Relaxed structures from a DFT study of one NH3 molecule in borophosphosilicate glass with three B and two P to 14 Si (modelled as Si28B6P4O75)

They can include metastable forms, forms that only their symmetry keeps from distorting, and reference structures, such as a clean host or a free molecule. Many lattices were held, and may come from another functional. Learned potentials proposed many of the starting structures, and made any amorphous part.

A cell of the film with one added NH3 (6 B, 3 H, 1 N, 75 O, 4 P and 28 Si atoms), relaxed in r2SCAN+rVV10:
117
Lattice="11.5217 0.0742 -0.0318 0.0749 11.6752 -0.374 -0.0308 -0.3733 11.58" pbc="T T T"
O 3.836 5.183 0.018
O 6.372 11.233 0.043
O 1.833 6.633 0.146
O 3.907 10.336 0.224
Si 7.3 0.83 0.297
O 2.056 3.182 0.252
Si 3.617 3.584 0.271
Si 8.399 8.098 0.252
Si 0.375 0.59 0.388
O 9.07 9.548 0.405
O 4.162 7.588 0.587
P 3.259 6.447 0.738
O 11.173 11.138 0.693
O 8.696 0.479 1.027
O 6.623 2.077 1.1
O 9.325 5.104 1.146
Si 5.151 10.929 1.052
Si 9.631 10.869 1.122
B 1.186 3.005 1.304
O 0.486 1.84 1.404
O 4.268 3.22 1.697
O 8.212 7.437 1.729
O 4.645 0.668 2.121
Si 5.361 2.123 2.124
O 1.053 3.967 2.247
O 2.93 6.024 2.186
O 5.752 9.992 2.248
Si 8.764 6.028 2.349
H 4.404 7.986 2.305
O 9.557 10.697 2.723
O 7.522 5.314 3.095
O 10.014 6.283 3.336
N 4.137 7.833 3.297
O 5.225 5.45 3.527
H 3.378 8.475 3.53
O 5.835 2.518 3.618
B 5.63 10.098 3.611
B 6.476 5.911 3.745
Si 3.699 5.99 3.708
Si 1.477 3.924 3.813
H 4.915 8.048 3.916
O -0.005 0.252 4.15
O 2.883 4.607 4.119
O 4.468 10.631 4.103
Si 10.382 10.986 4.076
O 1.632 2.353 4.172
O 6.664 7.041 4.5
O 6.575 9.6 4.454
O 0.297 4.661 4.64
O 11.02 9.611 4.66
Si 10.577 5.751 4.755
Si 1.062 1.109 5.001
O 6.971 0.979 5.131
P 5.881 2.126 5.122
O 3.379 6.701 5.234
O 8.793 8.425 5.241
Si 7.2 8.341 5.264
O 4.527 1.395 5.399
O 2.264 0.127 5.451
O 9.366 4.988 5.495
Si 3.845 -0.068 5.635
O 9.313 -0.081 5.571
O 11.049 7.085 5.562
Si 10.343 8.533 5.663
O 6.157 3.21 6.044
O 8.911 2.468 6.146
Si 8.273 1 6.159
O 0.288 1.693 6.289
P 4.082 6.542 6.596
Si 9.242 3.94 6.725
O 5.299 5.736 6.663
O 4.241 10.981 6.706
O 6.766 8.353 6.823
O 4.396 8.016 7.063
O 1.835 3.618 7.204
O 10.487 9.065 7.176
Si 0.451 2.828 7.411
O 10.735 3.918 7.401
O 2.93 6.043 7.542
O 7.714 0.487 7.567
B 5.704 8.055 7.622
O 8.174 4.553 7.739
Si 2.697 4.568 8.186
Si 4.745 11.362 8.197
O 11.044 -0.193 8.44
Si 10.382 10.047 8.426
O 4.861 1.291 8.513
O 4.061 3.834 8.53
O 6.184 10.688 8.515
Si 7.634 11.432 8.617
O 0.546 1.974 8.834
O 8.849 10.358 8.84
O 9.558 1.813 8.86
O 5.811 7.889 8.954
P 10.825 1.177 9.19
Si 4.983 2.724 9.227
Si 7.528 4.482 9.204
O 6.48 3.269 9.324
O 3.671 10.836 9.282
O 1.824 4.828 9.506
O 6.811 5.868 9.61
O 11.26 9.444 9.633
O 0.512 7.155 9.694
B 6.559 7.182 9.848
B 0.777 8.489 9.85
O 8.742 4.244 10.249
O 2.03 8.926 10.185
O 7.479 0.717 10.302
Si 0.937 5.784 10.427
Si 2.876 10.262 10.566
O 10.971 0.847 10.688
O 4.385 2.434 10.711
O 11.219 4.959 10.883
O 9.37 6.742 11.014
O 7.003 7.829 10.976
Si 9.647 5.148 11.203
O 1.772 -0.265 11.435

A cell of the film with one added NH3 (6 B, 3 H, 1 N, 75 O, 4 P and 28 Si atoms), relaxed in r2SCAN+rVV10:
117
Lattice="11.4951 -0.2187 0.25 -0.2227 11.9696 -0.2084 0.2532 -0.2089 11.893" pbc="T T T"
O 1.927 2.914 0.281
O 4.778 7.094 0.299
O 6.532 5.217 0.575
O 3.926 4.613 0.656
O 5.265 9.612 0.937
O 11.29 10.066 0.87
O 0.91 0.827 1.045
O 4.648 1.423 1.138
O 8.625 3.639 1.129
Si 5.054 5.698 1.061
Si 2.701 3.779 1.365
Si 0.606 11.379 1.543
O 2.038 10.776 2.005
O 1.735 4.813 2.132
O 6.38 11.604 2.336
B 4.419 2.03 2.355
Si 5.672 10.159 2.397
O 7.815 1.779 2.536
O 3.395 2.878 2.536
P 8.484 3.187 2.608
O 5.072 5.922 2.649
O 9.997 2.805 2.888
O 6.739 9.165 3.13
O 11.185 11.208 3.126
O 4.343 10.383 3.256
Si 6.658 0.992 3.375
O 5.275 1.802 3.39
Si 2.772 10.667 3.449
O 7.828 4.114 3.512
O 8.64 10.541 3.526
Si 1.468 5.399 3.599
O 1.925 6.948 3.623
B 7.972 9.346 3.71
O 0.559 2.377 3.925
O 11.374 5.147 4.126
Si 9.947 11.296 4.109
Si 5.144 6.331 4.206
P 10.615 2.262 4.271
O 2.217 9.425 4.325
O 2.758 0.119 4.406
O 4.291 7.7 4.442
O 9.822 0.935 4.53
O 8.542 8.361 4.464
O 6.645 6.567 4.683
Si 2.695 7.922 4.651
O 2.216 4.621 4.808
O 7.076 0.837 4.947
O 4.528 5.153 5.115
O 9.138 5.859 5.184
O 10.011 3.267 5.318
Si 8.049 7.03 5.268
Si 10.387 4.895 5.359
B 3.388 4.529 5.512
O 10.274 10.674 5.558
B 2.721 0.378 5.747
O 2.322 7.523 6.171
P 6.304 0.853 6.321
O 2.192 1.525 6.262
O 5.097 1.654 6.372
O 2.908 11.337 6.378
O 5.83 11.295 6.357
O 3.404 3.86 6.697
O 11.083 5.177 6.778
O 7.923 7.42 6.833
O 8.062 10.196 7.029
Si 9.599 10.724 7.018
Si 2.432 2.727 7.31
O 7.405 1.262 7.355
Si 6.508 10.333 7.482
O 0.985 3.415 7.648
O 5.624 9.004 7.606
O 9.843 0.324 7.685
B 2.578 11.371 7.695
Si 0.396 4.902 7.841
Si 2.176 7.395 7.768
O 10.454 9.782 7.998
O 1.264 11.172 8.044
O 1.565 5.958 8.162
O 1.15 8.545 8.243
Si 8.73 1.315 8.31
O 8.411 5.36 8.345
Si 7.775 6.838 8.321
O 9.181 2.841 8.418
O 3.621 7.545 8.475
Si 0.382 9.919 8.502
O 3.498 11.672 8.649
O 2.979 2.211 8.742
O 6.203 6.763 8.75
Si 5.127 7.987 8.788
O 6.445 11.032 8.922
Si 9.234 4.267 9.187
O 10.802 4.649 9.309
O 8.56 7.841 9.341
O 8.46 0.772 9.822
Si 3.457 1.044 9.756
O 0.047 10.081 10.089
Si 7.391 11.453 10.148
H 0.394 2.484 10.261
O 5.223 8.671 10.265
O 4.877 1.458 10.395
O 8.366 10.229 10.543
O 8.562 4.188 10.641
Si 8.563 8.627 10.757
O 2.356 0.702 10.868
H 11.17 0.843 10.972
N 11.682 1.661 11.311
O 0.928 7.999 11.305
O 6.695 -0.06 11.588
O 9.961 8.41 11.556
P 11.472 8.875 11.566
Si 5.788 1.284 11.699
O 6.8 2.528 11.726
O 7.378 8.023 11.666
Si 5.763 8.24 11.739
B 1.6 1.435 11.835
H 11.076 2.182 11.949
Si 7.704 3.818 11.932

A cell of the film with one added NH3 (6 B, 3 H, 1 N, 75 O, 4 P and 28 Si atoms), relaxed in r2SCAN+rVV10:
117
Lattice="11.4951 -0.2187 0.25 -0.2227 11.9696 -0.2084 0.2532 -0.2089 11.893" pbc="T T T"
B 1.788 1.385 0.07
O 1.966 2.72 0.192
O 4.769 7.208 0.373
O 3.996 4.709 0.518
O 6.577 5.352 0.486
O 5.241 9.741 0.92
O 11.283 9.938 0.889
O 1.035 0.662 0.965
Si 2.575 3.996 1.034
Si 5.097 5.762 1.025
O 4.612 1.455 1.069
O 8.588 3.765 1.216
Si 0.583 11.259 1.55
O 1.613 4.803 2.074
O 1.978 10.635 2.059
B 4.321 2.19 2.222
O 3.353 3.089 2.267
Si 5.63 10.215 2.413
O 6.262 11.69 2.42
O 7.688 1.874 2.534
O 5.121 5.877 2.626
P 8.424 3.245 2.665
O 9.921 2.804 2.937
O 6.709 9.198 3.093
O 11.101 11.245 3.062
O 5.119 1.944 3.325
O 4.297 10.315 3.29
Si 6.501 1.128 3.377
Si 2.729 10.573 3.497
O 7.806 4.15 3.619
Si 1.449 5.324 3.568
O 1.939 6.87 3.602
O 8.591 10.559 3.551
B 7.926 9.362 3.71
O 0.499 2.35 3.942
O 11.362 5.122 4.144
Si 9.905 11.315 4.109
Si 5.155 6.262 4.189
P 10.557 2.265 4.304
O 2.675 0.034 4.423
O 4.295 7.629 4.431
O 2.195 9.329 4.379
O 8.484 8.369 4.464
O 9.758 0.94 4.567
Si 2.701 7.823 4.649
O 6.641 6.525 4.7
O 2.217 4.529 4.751
O 6.944 1.005 4.945
O 4.526 5.075 5.08
O 9.163 5.899 5.227
Si 8.031 7.031 5.28
O 9.991 3.276 5.367
Si 10.388 4.9 5.389
B 3.381 4.446 5.463
O 10.29 10.682 5.543
B 2.689 0.281 5.766
O 2.344 7.383 6.162
O 2.161 1.412 6.314
O 5.919 11.311 6.342
P 6.281 0.895 6.36
O 2.925 11.23 6.36
O 5.03 1.61 6.523
O 3.385 3.777 6.652
O 11.12 5.188 6.794
O 7.884 7.427 6.841
Si 9.64 10.758 7.019
O 8.118 10.187 7.064
O 7.417 1.322 7.344
Si 2.414 2.662 7.301
Si 6.56 10.355 7.497
O 9.85 0.366 7.647
O 0.972 3.367 7.609
O 5.634 9.048 7.624
B 2.697 11.288 7.699
Si 0.421 4.859 7.84
Si 2.189 7.315 7.756
O 10.536 9.859 8.004
O 1.642 5.861 8.202
O 1.084 8.409 8.188
O 1.448 11.016 8.175
Si 8.756 1.37 8.287
Si 7.767 6.879 8.342
O 9.193 2.903 8.378
O 8.44 5.42 8.413
O 3.616 7.571 8.475
Si 0.436 9.834 8.514
O 3.665 11.703 8.558
O 2.956 2.195 8.762
O 6.196 6.803 8.786
Si 5.121 8.03 8.797
O 6.507 11.05 8.94
Si 9.27 4.292 9.206
O 10.844 4.662 9.32
O 8.533 7.932 9.326
Si 3.578 1.034 9.695
O 8.484 0.841 9.798
O 0.109 9.916 10.108
Si 7.452 11.52 10.153
O 4.969 1.527 10.333
O 5.168 8.722 10.272
H 2.378 4.766 10.585
O 8.433 10.301 10.572
O 8.632 4.177 10.667
Si 8.549 8.689 10.755
O 2.556 0.538 10.863
H 0.954 4.643 11.387
O 0.851 7.819 11.38
N 1.936 4.903 11.497
O 6.751 0.017 11.588
O 9.927 8.351 11.556
P 11.448 8.745 11.588
Si 5.826 1.35 11.684
H 1.927 5.913 11.679
O 7.344 8.125 11.656
O 6.801 2.617 11.778
Si 5.734 8.342 11.751
Si 7.732 3.893 11.951

A cell of the film with one added NH3 (6 B, 3 H, 1 N, 75 O, 4 P and 28 Si atoms), relaxed in r2SCAN+rVV10:
117
Lattice="11.4951 -0.2187 0.25 -0.2227 11.9696 -0.2084 0.2532 -0.2089 11.893" pbc="T T T"
B 1.72 1.557 0.167
O 4.797 7.096 0.233
O 1.955 2.889 0.381
O 6.549 5.224 0.499
O -0.172 10.312 0.642
O 3.928 4.636 0.653
Si 5.083 5.715 1.012
O 5.17 9.609 0.961
O 1.071 0.794 1.101
O 4.493 1.369 1.121
O 8.622 3.685 1.174
Si 2.736 3.831 1.429
H 9.095 8.622 1.439
Si 0.679 11.337 1.613
O 2.11 10.719 2.036
O 1.75 4.861 2.158
O 6.409 11.569 2.248
B 4.427 2.023 2.344
H 8.505 7.326 2.254
N 9 8.214 2.37
Si 5.725 10.111 2.401
O 7.907 1.725 2.503
O 3.457 2.93 2.58
P 8.514 3.158 2.626
O 5.129 5.959 2.595
H 9.939 7.995 2.712
O 10.035 2.825 2.901
O 6.801 9.104 3.025
O 11.278 11.212 3.191
Si 6.72 0.943 3.299
O 5.366 1.805 3.291
O 4.429 10.377 3.318
O 8.747 10.488 3.421
B 8.182 9.145 3.462
Si 2.86 10.66 3.486
O 7.827 4.03 3.564
Si 1.436 5.443 3.623
O 1.868 7.001 3.651
O 0.593 2.407 3.934
O 11.338 5.184 4.121
Si 9.959 11.275 4.102
Si 5.162 6.319 4.168
P 10.645 2.27 4.279
O 2.838 0.136 4.395
O 4.285 7.667 4.423
O 2.27 9.446 4.378
O 9.867 0.931 4.521
O 6.654 6.546 4.662
Si 2.706 7.926 4.678
O 8.442 8.46 4.693
O 2.188 4.672 4.828
O 7.099 0.768 4.875
O 4.53 5.11 5.024
O 9.11 5.892 5.184
O 10.034 3.274 5.327
Si 8.005 7.061 5.341
Si 10.351 4.915 5.365
B 3.389 4.535 5.479
O 10.244 10.667 5.571
B 2.783 0.401 5.736
P 6.302 0.787 6.229
O 2.211 1.53 6.243
O 5.077 1.567 6.246
O 2.356 7.513 6.198
O 5.847 11.226 6.275
O 2.955 11.359 6.377
O 3.424 3.861 6.66
O 11.045 5.224 6.78
O 7.825 7.333 6.915
Si 9.569 10.694 7.032
O 8.048 10.138 7.111
O 7.373 1.24 7.269
Si 2.411 2.758 7.267
O 0.962 3.44 7.546
Si 6.474 10.294 7.452
O 5.588 8.963 7.604
O 9.793 0.29 7.702
B 2.586 11.401 7.681
Si 0.357 4.903 7.829
Si 2.162 7.381 7.791
O 10.452 9.775 8.02
O 1.276 11.165 8.001
O 1.529 5.953 8.175
O 1.139 8.541 8.247
Si 8.676 1.309 8.259
O 9.155 2.828 8.323
O 8.342 5.312 8.444
Si 7.717 6.784 8.403
O 3.588 7.53 8.535
Si 0.393 9.929 8.487
O 2.954 2.277 8.717
O 3.471 11.741 8.66
Si 5.093 7.989 8.82
O 6.154 6.753 8.862
O 6.325 11.059 8.855
Si 9.213 4.19 9.192
O 10.767 4.619 9.294
O 8.542 7.808 9.375
Si 3.446 1.131 9.725
O 8.3 0.839 9.769
O 0.132 10.117 10.093
Si 7.276 11.492 10.071
O 5.203 8.734 10.268
O 4.84 1.558 10.412
O 8.291 10.282 10.421
O 8.54 3.993 10.633
Si 8.515 8.707 10.707
O 2.35 0.784 10.877
O 0.826 7.976 11.344
O 6.582 -0.087 11.539
O 9.921 8.576 11.535
P 11.472 8.932 11.557
Si 5.716 1.269 11.727
O 7.369 8.135 11.692
Si 5.734 8.288 11.74
O 6.748 2.479 11.92
Si 7.699 3.757 11.96

A cell of the film with one added NH3 (6 B, 3 H, 1 N, 75 O, 4 P and 28 Si atoms), relaxed in r2SCAN+rVV10:
117
Lattice="11.4951 -0.2187 0.25 -0.2227 11.9696 -0.2084 0.2532 -0.2089 11.893" pbc="T T T"
B 1.671 1.627 0.177
O 4.783 7.146 0.257
O 1.932 2.957 0.376
O 6.542 5.289 0.644
O 3.913 4.696 0.659
H 10.499 6.64 0.913
O 5.182 9.658 0.949
O 11.235 10.201 0.877
O 1.01 0.886 1.121
O 4.499 1.496 1.13
O 8.624 3.59 1.092
Si 5.056 5.776 1.065
N 9.598 6.38 1.318
Si 2.707 3.903 1.423
H 9.077 7.244 1.46
Si 0.583 11.419 1.605
O 1.716 4.938 2.137
O 1.998 10.786 2.055
H 9.793 6.004 2.246
O 6.312 11.671 2.283
B 4.409 2.139 2.354
Si 5.631 10.219 2.389
O 7.911 1.747 2.546
O 3.41 3.011 2.594
P 8.515 3.19 2.575
O 4.991 6.037 2.647
O 10.034 2.875 2.898
O 6.726 9.249 3.11
O 11.15 11.296 3.167
Si 6.678 1.046 3.332
O 5.348 1.942 3.309
O 4.324 10.429 3.285
O 7.823 4.109 3.466
Si 2.761 10.731 3.492
Si 1.439 5.523 3.608
O 1.883 7.076 3.631
O 8.6 10.653 3.551
B 7.945 9.448 3.715
O 0.569 2.468 3.964
O 11.346 5.256 4.127
Si 5.108 6.417 4.207
Si 9.91 11.393 4.157
P 10.623 2.357 4.295
O 2.768 0.212 4.396
O 2.199 9.524 4.409
O 4.256 7.779 4.485
O 8.513 8.461 4.467
O 9.826 1.035 4.582
O 6.624 6.655 4.63
Si 2.662 8.007 4.693
O 2.199 4.744 4.803
O 7.049 0.867 4.91
O 4.52 5.23 5.124
O 9.1 5.949 5.145
O 10.011 3.37 5.327
Si 8.012 7.118 5.251
Si 10.356 5 5.364
B 3.367 4.623 5.513
O 10.216 10.751 5.601
B 2.732 0.486 5.738
O 2.156 1.611 6.241
O 2.276 7.57 6.196
P 6.257 0.912 6.268
O 5.04 1.703 6.273
O 5.79 11.355 6.323
O 2.943 11.461 6.377
O 3.364 3.94 6.689
O 11.035 5.319 6.782
O 7.857 7.489 6.814
O 8.004 10.258 7.068
Si 9.534 10.807 7.064
O 7.332 1.354 7.306
Si 2.354 2.826 7.281
Si 6.44 10.414 7.479
O 0.905 3.51 7.56
O 5.551 9.086 7.602
O 9.753 0.407 7.711
B 2.555 11.46 7.676
Si 0.325 4.984 7.843
Si 2.114 7.448 7.792
O 1.243 11.199 7.961
O 10.395 9.882 8.058
O 1.519 6.009 8.193
O 1.06 8.583 8.247
Si 8.643 1.428 8.29
Si 7.713 6.931 8.314
O 9.102 2.952 8.351
O 8.364 5.468 8.364
O 3.552 7.631 8.504
Si 0.352 9.99 8.499
O 2.887 2.317 8.724
O 6.14 6.848 8.741
Si 5.065 8.07 8.788
O 3.642 -0.186 8.886
O 6.33 11.146 8.898
Si 9.167 4.34 9.187
O 10.732 4.727 9.301
O 8.477 7.973 9.312
Si 3.391 1.179 9.738
O 8.297 0.932 9.797
O 0.133 10.183 10.103
Si 7.276 11.59 10.118
O 5.174 8.762 10.262
O 4.785 1.611 10.411
O 8.271 10.375 10.489
O 8.451 4.205 10.609
Si 8.493 8.782 10.71
O 2.297 0.834 10.894
O 0.815 8.071 11.402
O 9.905 8.616 11.492
O 6.573 0.038 11.57
P 11.427 9.002 11.572
Si 5.696 1.396 11.716
O 7.347 8.169 11.662
Si 5.726 8.321 11.727
O 6.699 2.631 11.828
Si 7.694 3.882 11.969

A cell of the film with one added NH3 (6 B, 3 H, 1 N, 75 O, 4 P and 28 Si atoms), relaxed in r2SCAN+rVV10:
117
Lattice="11.4951 -0.2187 0.25 -0.2227 11.9696 -0.2084 0.2532 -0.2089 11.893" pbc="T T T"
B 1.709 1.45 0.182
O 4.774 7.04 0.271
O 1.933 2.783 0.408
O 6.508 5.155 0.515
O -0.153 10.148 0.6
H 9.302 10.843 0.55
O 3.896 4.579 0.697
N 8.543 10.174 0.692
H 7.716 10.732 0.922
Si 5.059 5.659 1.048
O 5.219 9.499 1.048
O 1.03 0.668 1.088
O 4.525 1.26 1.129
O 8.592 3.654 1.221
Si 2.709 3.742 1.446
H 8.799 9.647 1.524
Si 0.617 11.204 1.586
O 2.019 10.604 2.104
O 1.714 4.752 2.186
B 4.431 1.942 2.335
O 6.379 11.5 2.304
O 7.93 1.626 2.477
Si 5.635 10.072 2.487
O 3.442 2.822 2.572
O 5.138 5.897 2.637
P 8.494 3.085 2.652
O 10.021 2.785 2.932
O 11.099 11.095 3.091
Si 6.726 0.911 3.313
O 5.372 1.763 3.291
O 6.712 9.118 3.259
O 4.34 10.379 3.364
O 7.769 3.873 3.635
Si 1.452 5.363 3.65
Si 2.759 10.593 3.552
O 1.937 6.905 3.654
O 8.596 10.502 3.667
O 0.598 2.328 3.909
B 7.932 9.302 3.87
O 11.362 5.142 4.184
Si 5.169 6.268 4.207
Si 9.944 11.253 4.18
P 10.657 2.23 4.296
O 2.69 0.076 4.419
O 4.314 7.64 4.441
O 2.244 9.359 4.459
O 9.868 0.898 4.561
O 8.52 8.314 4.593
O 6.651 6.5 4.741
Si 2.725 7.838 4.709
O 2.198 4.569 4.846
O 7.118 0.77 4.882
O 4.52 5.079 5.074
O 9.114 5.785 5.252
O 10.081 3.216 5.369
Si 10.392 4.857 5.431
Si 8.032 6.962 5.386
B 3.387 4.481 5.524
O 10.294 10.652 5.628
B 2.732 0.388 5.752
P 6.304 0.804 6.23
O 5.083 1.587 6.223
O 2.39 7.369 6.213
O 2.178 1.523 6.254
O 5.847 11.24 6.265
O 3.01 11.387 6.381
O 3.421 3.828 6.718
O 11.084 5.161 6.844
O 7.903 7.36 6.938
O 8.041 10.161 7.055
Si 9.573 10.706 7.081
O 7.372 1.265 7.266
Si 2.421 2.711 7.322
Si 6.472 10.319 7.458
O 5.589 8.994 7.637
O 9.78 0.311 7.714
O 0.986 3.394 7.66
B 2.605 11.345 7.674
Si 2.175 7.332 7.813
Si 0.38 4.864 7.916
O 1.281 11.116 7.925
O 10.439 9.786 8.069
O 1.113 8.494 8.16
Si 8.673 1.355 8.259
O 9.14 2.878 8.31
O 1.555 5.913 8.252
O 8.382 5.384 8.518
Si 7.768 6.874 8.476
Si 0.409 9.891 8.47
O 3.593 7.552 8.55
O 2.998 2.158 8.732
O 3.467 11.607 8.696
O 6.17 6.777 8.841
Si 5.103 8 8.85
O 6.318 11.133 8.829
Si 9.211 4.217 9.231
O 10.779 4.591 9.367
O 8.509 7.9 9.459
Si 3.474 1.011 9.748
O 8.295 0.892 9.769
Si 7.328 11.491 10.023
O 0.263 10.063 10.086
O 8.36 10.282 10.205
O 5.187 8.714 10.32
O 4.877 1.423 10.424
O 8.529 3.947 10.659
O 2.375 0.686 10.901
Si 8.603 8.787 10.891
P 0.119 8.992 11.231
O 1.119 7.943 11.27
O 10.143 8.277 11.315
O 6.683 -0.154 11.561
Si 5.76 1.178 11.742
O 7.364 8.044 11.678
Si 5.757 8.209 11.761
O 6.752 2.417 11.944
Si 7.684 3.714 11.982

A cell of the film with one added NH3 (6 B, 3 H, 1 N, 75 O, 4 P and 28 Si atoms), relaxed in r2SCAN+rVV10:
117
Lattice="11.787 -0.1262 0.1582 -0.1263 11.8653 0.0899 0.1592 0.0905 11.5547" pbc="T T T"
Si 10.93 9.617 0.233
Si 3.957 11.709 0.17
H 10.553 2.737 0.285
O 4.919 1.147 0.522
Si 5.186 2.718 0.51
O 9.72 10.624 0.529
O 8.501 1.008 0.817
O 1.622 3.49 0.931
N 10.505 2.473 1.274
Si 5.625 7.296 1.319
O 8.252 3.347 1.387
O 3.838 10.71 1.425
H 11.166 1.699 1.459
B 8.99 2.083 1.645
O 4.605 8.481 1.649
O 11.279 8.767 1.551
O 4.97 5.869 1.796
O 0.049 0.214 1.886
H 10.754 3.28 1.85
O 5.383 3.412 1.991
O 7.056 7.574 1.983
B 4.168 9.651 2.202
P 2.255 3.19 2.35
O 2.942 1.919 2.459
O 3.177 4.46 2.613
P 4.782 4.645 2.744
B 8.112 7.341 2.801
B 11.506 8.77 2.87
O 8.937 1.78 3.028
O 8.555 6.073 3.013
O 1.054 3.392 3.311
O 0.084 7.734 3.302
O 8.756 8.394 3.42
P 11.663 11.457 3.511
O 4.009 9.748 3.565
O 8.331 11.014 3.564
O 10.488 4.402 3.66
O 11.416 9.912 3.668
Si 9.07 0.553 4.013
O 5.228 4.817 4.109
O 1.203 11.808 4.125
O 6.471 9.203 4.196
O 10.68 0.232 4.313
Si 0.084 4.247 4.307
Si 9.331 5.405 4.259
Si 8.034 9.587 4.253
O 0.782 5.652 4.722
Si 5.029 9.558 4.805
Si 11.728 6.933 4.922
O 10.176 6.496 5.138
O 8.286 4.644 5.199
O 8.386 0.941 5.4
Si 1.794 0.044 5.599
O 3.279 0.663 5.667
O 11.499 3.22 5.743
O 5.187 10.904 5.661
O 4.559 8.399 5.816
O 8.515 9.695 5.798
O 0.436 8.072 5.887
O 5.838 1.484 6.159
Si 4.721 0.331 6.326
O 0.762 1.041 6.306
O 1.579 10.437 6.338
Si 7.41 1.413 6.583
Si 7.796 4.411 6.721
Si 0.427 2.538 6.783
O 6.281 4.934 6.918
Si 1.191 9.001 6.969
B 8.474 9.063 7.012
O 7.882 2.854 7.092
O 1.802 3.313 7.123
O 8.499 7.704 7.077
O 2.523 8.232 7.428
Si 4.127 8.184 7.359
O 8.775 5.203 7.727
O 7.563 0.33 7.767
O 4.625 6.756 7.848
O 4.506 0.029 7.901
O 4.018 4.221 8.12
Si 5.226 5.289 8.07
O 0.205 9.154 8.241
O 8.419 9.768 8.178
O 11.287 2.294 8.258
Si 8.941 6.698 8.28
O 10.068 11.777 8.345
Si 2.435 4.079 8.37
O 4.752 9.316 8.35
O 1.727 5.54 8.582
Si 8.531 11.313 8.641
O 10.48 6.9 8.7
Si 4.188 10.672 9.034
O 0.907 0.479 9.12
Si 11.179 0.902 9.091
O 2.594 10.471 9.307
O 5.956 5.291 9.515
Si 11.45 7.928 9.467
O 7.987 6.976 9.561
O 2.152 3.271 9.775
B 1.651 6.152 9.812
O 0.903 7.262 9.997
Si 1.634 11.417 10.217
O 8.234 11.483 10.222
Si 6.873 6.234 10.442
O 9.065 3.57 10.464
O 4.858 11.051 10.464
O 10.555 1.017 10.572
O 10.622 8.673 10.629
O 2.33 5.604 10.894
O 2.767 0.386 11.103
Si 2.619 4.02 11.135
O 0.656 10.523 11.109
O 6.696 3.025 11.194
Si 9.355 0.16 11.296
O 5.979 7.293 11.271
O 4.161 3.677 11.395
P 8.043 3.794 11.486
O 7.569 5.295 11.594

A cell of the film with one added NH3 (6 B, 3 H, 1 N, 75 O, 4 P and 28 Si atoms), relaxed in r2SCAN+rVV10:
117
Lattice="11.787 -0.1262 0.1582 -0.1263 11.8653 0.0899 0.1592 0.0905 11.5547" pbc="T T T"
Si 3.948 11.695 0.225
Si 11.039 9.727 0.275
H 9.385 7.526 0.539
O 9.785 10.692 0.532
O 4.913 1.109 0.647
Si 5.098 2.69 0.564
O 8.375 0.914 0.742
O 1.523 3.434 0.829
H 9.082 5.975 1.016
O 8.407 3.239 1.213
N 9.38 6.896 1.348
Si 5.633 7.27 1.398
O 3.767 10.679 1.458
B 8.621 1.926 1.62
O 4.605 8.479 1.625
O 11.429 8.902 1.596
H 10.344 6.829 1.683
O 0.128 0.145 1.857
O 7.1 7.618 1.87
O 5.335 3.453 1.995
O 5.012 5.918 2.092
B 4.167 9.622 2.217
P 2.137 3.218 2.265
O 3.071 4.51 2.429
O 2.865 1.977 2.453
B 8.329 7.32 2.534
P 4.642 4.605 2.823
O 8.997 1.721 2.893
B 11.52 8.84 2.941
O 0.938 3.466 3.204
O 8.892 8.478 3.22
O -0.023 7.747 3.327
P -0.046 11.612 3.348
O 8.24 6.153 3.36
O 4.074 9.71 3.586
O 8.362 11.031 3.622
O 10.375 4.54 3.651
O 11.466 9.949 3.769
Si 9.141 0.56 4.005
O 1.265 11.858 4.14
O 4.886 4.549 4.247
O 6.556 9.161 4.188
Si 8.132 9.517 4.182
O 10.748 0.316 4.273
Si 11.765 4.16 4.391
Si 9.226 5.465 4.397
O 0.712 5.659 4.71
Si 5.122 9.528 4.807
Si 11.675 6.944 4.962
O 8.476 1.124 5.338
O 10.128 6.546 5.251
O 8.376 4.526 5.373
Si 1.827 0.069 5.625
O 11.433 3.199 5.646
O 5.259 10.891 5.645
O 3.331 0.635 5.731
O 8.645 9.566 5.732
O 0.46 8.074 5.903
O 4.646 8.397 5.852
O 5.914 1.469 6.117
Si 4.804 0.314 6.326
O 0.802 1.089 6.311
O 1.55 10.461 6.353
Si 7.476 1.413 6.569
Si 0.395 2.592 6.713
Si 7.813 4.36 6.866
O 6.292 4.905 6.936
O 1.738 3.429 7.027
Si 1.208 9.013 6.981
B 8.548 8.991 6.964
O 8.39 7.645 7.118
O 7.871 2.803 7.259
Si 4.169 8.199 7.383
O 2.563 8.271 7.423
O 7.673 0.214 7.632
O 4.672 0.041 7.917
O 8.732 5.193 7.896
O 4.659 6.77 7.889
O 3.978 4.242 8.052
Si 5.212 5.274 8.055
O 8.63 9.727 8.115
O 10.295 -0.041 8.246
O 11.269 2.374 8.207
Si 2.395 4.13 8.297
O 0.23 9.147 8.268
Si 8.86 6.717 8.37
O 4.77 9.323 8.4
O 1.714 5.597 8.558
Si 8.655 11.276 8.564
O 10.389 6.982 8.801
Si 11.198 1.017 9.097
Si 4.242 10.71 9.051
O 0.935 0.635 9.152
O 2.627 10.611 9.24
O 5.937 5.199 9.507
Si 11.445 7.963 9.513
O 2.118 3.286 9.679
O 7.893 7.002 9.653
B 1.637 6.156 9.81
O 0.869 7.248 10.037
O 8.309 11.432 10.142
O 8.882 3.417 10.21
Si 1.681 11.536 10.186
Si 6.791 6.158 10.467
O 4.863 11.053 10.516
O 10.525 1.112 10.566
O 10.684 8.723 10.724
O 2.317 5.577 10.87
O 0.72 10.593 11.043
O 2.806 0.455 11.112
Si 2.562 3.978 11.073
Si 9.384 0.159 11.227
O 6.625 2.941 11.247
P 7.997 3.672 11.329
O 5.823 7.081 11.348
O 4.096 3.596 11.366
O 7.604 5.186 11.543
